Relaxed crystal structures

Y2Hf2Mo7O28 (C2/c), relaxed in r2SCAN:
{"group": "C2/c", "cell": {"a": 20.785, "b": 9.865, "c": 13.825, "beta": 112.79}, "sites": [["Y", "8f", 0.1367, 0.0106, 0.4346], ["Hf", "8f", 0.1159, 0.4648, 0.6855], ["Mo", "4e", 0, 0.2923, 0.25], ["Mo", "8f", 0.0606, 0.1312, 0.6464], ["Mo", "8f", 0.1594, 0.3838, 0.9771], ["Mo", "8f", 0.2435, 0.2618, 0.3284], ["O", "8f", 0.02, 0.0528, 0.8924], ["O", "8f", 0.0419, 0.396, 0.1845], ["O", "8f", 0.0454, 0.3132, 0.6249], ["O", "8f", 0.0617, 0.1926, 0.3438], ["O", "8f", 0.1066, 0.101, 0.7802], ["O", "8f", 0.1074, 0.0629, 0.5761], ["O", "8f", 0.1165, 0.4903, 0.0401], ["O", "8f", 0.1281, 0.4268, 0.8406], ["O", "8f", 0.1435, 0.2142, 0.9949], ["O", "8f", 0.1873, 0.1364, 0.3348], ["O", "8f", 0.1946, 0.3887, 0.2363], ["O", "8f", 0.1912, 0.3145, 0.7096], ["O", "8f", 0.2181, 0.163, 0.549], ["O", "8f", 0.2484, 0.4146, 0.0321]]}

MoO2 (I4/m), relaxed in r2SCAN:
{"group": "I4/m", "cell": {"a": 10.103, "c": 8.815}, "sites": [["Mo", "8h", 0.3188, 0.1879, 0], ["Mo", "16i", 0.3531, 0.1743, 0.3578], ["O", "8h", 0.1189, 0.1728, 0], ["O", "16i", 0.155, 0.1937, 0.3278], ["O", "8h", 0.527, 0.1654, 0], ["O", "16i", 0.5446, 0.1652, 0.3352]]}

HfMo2O8 (Pmn21), relaxed in r2SCAN:
{"group": "Pmn2_1", "cell": {"a": 5.878, "b": 7.321, "c": 9.158}, "sites": [["Hf", "2a", 0, 0.7604, 0], ["Mo", "2a", 0, 0.924, 0.6004], ["Mo", "2a", 0, 0.4538, 0.324], ["O", "4b", 0.2556, 0.943, 0.0544], ["O", "4b", 0.2443, 0.5801, 0.9281], ["O", "2a", 0, 0.8746, 0.7905], ["O", "2a", 0, 0.6506, 0.2044], ["O", "2a", 0, 0.7261, 0.502], ["O", "2a", 0, 0.2748, 0.2072]]}

HfMo2O8 (P63/m), relaxed in r2SCAN:
{"group": "P6_3/m", "cell": {"a": 16.241, "c": 5.883}, "sites": [["Hf", "6h", 0.3567, 0.0239, 0.25], ["Mo", "6h", 0.2819, 0.1066, 0.75], ["Mo", "6h", 0.3771, 0.882, 0.75], ["O", "6h", 0.2099, 0.9408, 0.25], ["O", "6h", 0.5025, 0.0953, 0.25], ["O", "12i", 0.3463, 0.1062, 0.5013], ["O", "12i", 0.3577, 0.9337, 0.5008], ["O", "6h", 0.1749, 0.0067, 0.75], ["O", "6h", 0.3008, 0.7641, 0.75]]}

HfMoO5 (Pnma), relaxed in r2SCAN:
{"group": "Pnma", "cell": {"a": 7.754, "b": 7.194, "c": 7.818}, "sites": [["Hf", "4c", 0.1071, 0.25, 0.2733], ["Mo", "4c", 0.8793, 0.25, 0.8496], ["O", "4c", 0.3543, 0.25, 0.2004], ["O", "4c", 0.0491, 0.25, 0.9986], ["O", "4c", 0.6848, 0.25, 0.9685], ["O", "8d", 0.8885, 0.0457, 0.7255]]}

HfMo2O8 (R-3), relaxed in r2SCAN:
{"group": "R-3", "cell": {"a": 27.807, "c": 5.638}, "sites": [["Hf", "18f", 0.2326, 0.1107, 0.3483], ["Mo", "18f", 0.153, 0.1241, 0.841], ["Mo", "18f", 0.3129, 0.0955, 0.8474], ["O", "18f", 0.19, 0.0265, 0.2574], ["O", "18f", 0.2797, 0.1936, 0.4478], ["O", "18f", 0.289, 0.1001, 0.5551], ["O", "18f", 0.2804, 0.119, 0.0544], ["O", "18f", 0.1806, 0.0952, 0.6307], ["O", "18f", 0.1835, 0.1279, 0.129], ["O", "18f", 0.294, 0.0291, 0.9057], ["O", "18f", 0.0841, 0.0823, 0.8558]]}

HfMo2O8 (P63/m), relaxed in r2SCAN:
{"group": "P6_3/m", "cell": {"a": 16.966, "c": 5.886}, "sites": [["Hf", "6h", 0.3492, 0.9936, 0.25], ["Mo", "6h", 0.3628, 0.1297, 0.75], ["Mo", "6h", 0.4022, 0.8809, 0.75], ["O", "6h", 0.218, 0.8844, 0.25], ["O", "6h", 0.483, 0.0983, 0.25], ["O", "12i", 0.3188, 0.0604, 0.4998], ["O", "12i", 0.3836, 0.9317, 0.5024], ["O", "6h", 0.4767, 0.176, 0.75], ["O", "6h", 0.3262, 0.7691, 0.75]]}
